Relaxed surfaces of DyPaO4 (P4/mmm)

Miller indices refer to the conventional cell with roughly a = 3.8 Å, c = 5.3 Å. A slab's termination, or an adsorbate's site, needn't be the most stable one. Unless it was free, the lattice is the bulk crystal's, which may come from another functional.

A (101) slab (5 Dy, 20 O and 5 Pa atoms), relaxed in r2SCAN:
30
Lattice="3.7874 0 0 0 6.5636 0 0 0 29.4767" pbc="T T F"
O 0 0.129 7.761
O 1.894 3.124 7.793
Pa 1.894 1.127 8.561
Dy 0 4.339 8.588
O 1.894 5.505 9.336
O 0 2.152 9.365
O 1.894 1.038 10.854
O 0 4.42 10.863
Pa 1.894 5.476 11.634
Dy 0 2.182 11.652
O 1.894 3.331 12.439
O 0 6.515 12.39
O 1.894 5.433 13.935
O 0 2.234 13.997
Dy 0 0.007 14.738
Pa 1.894 3.289 14.738
O 1.894 1.145 15.541
O 0 4.344 15.479
O 1.894 3.248 17.038
O 0 0.063 17.087
Pa 1.894 1.102 17.843
Dy 0 4.397 17.825
O 0 2.158 18.613
O 1.894 5.54 18.622
O 1.894 1.073 20.14
O 0 4.426 20.112
Dy 0 2.239 20.888
Pa 1.894 5.451 20.916
O 1.894 3.454 21.684
O 0 6.449 21.716

A (100) slab (8 Dy, 32 O and 8 Pa atoms), relaxed in r2SCAN:
48
Lattice="3.7874 0 0 0 10.7212 0 0 0 30.6496" pbc="T T F"
O 1.894 3.953 7.913
O 1.894 6.768 7.913
Dy 0 5.361 8.055
O 0 1.513 9.47
O 0 9.208 9.47
Pa 1.894 2.73 9.658
Pa 1.894 7.991 9.658
O 0 4.04 9.792
O 0 6.681 9.792
Dy 0 0 11.314
O 1.894 1.382 11.421
O 1.894 9.339 11.421
O 1.894 3.969 11.631
O 1.894 6.752 11.631
Dy 0 5.361 11.685
O 0 1.378 13.321
O 0 9.344 13.321
Pa 1.894 2.653 13.43
Pa 1.894 8.068 13.43
O 0 3.953 13.531
O 0 6.768 13.531
Dy 0 0 15.233
O 1.894 1.386 15.246
O 1.894 9.335 15.246
O 1.894 3.975 15.403
Dy 0 5.361 15.416
O 1.894 6.747 15.403
O 0 1.407 17.119
O 0 9.314 17.119
Pa 1.894 2.707 17.22
Pa 1.894 8.014 17.22
O 0 3.983 17.329
O 0 6.738 17.329
Dy 0 0 18.964
O 1.894 1.392 19.018
O 1.894 9.329 19.018
O 1.894 3.978 19.229
O 1.894 6.743 19.229
Dy 0 5.361 19.336
O 0 1.32 20.858
O 0 9.401 20.858
Pa 1.894 2.63 20.991
Pa 1.894 8.091 20.991
O 0 3.848 21.179
O 0 6.874 21.179
Dy 0 0 22.594
O 1.894 1.407 22.737
O 1.894 9.314 22.737
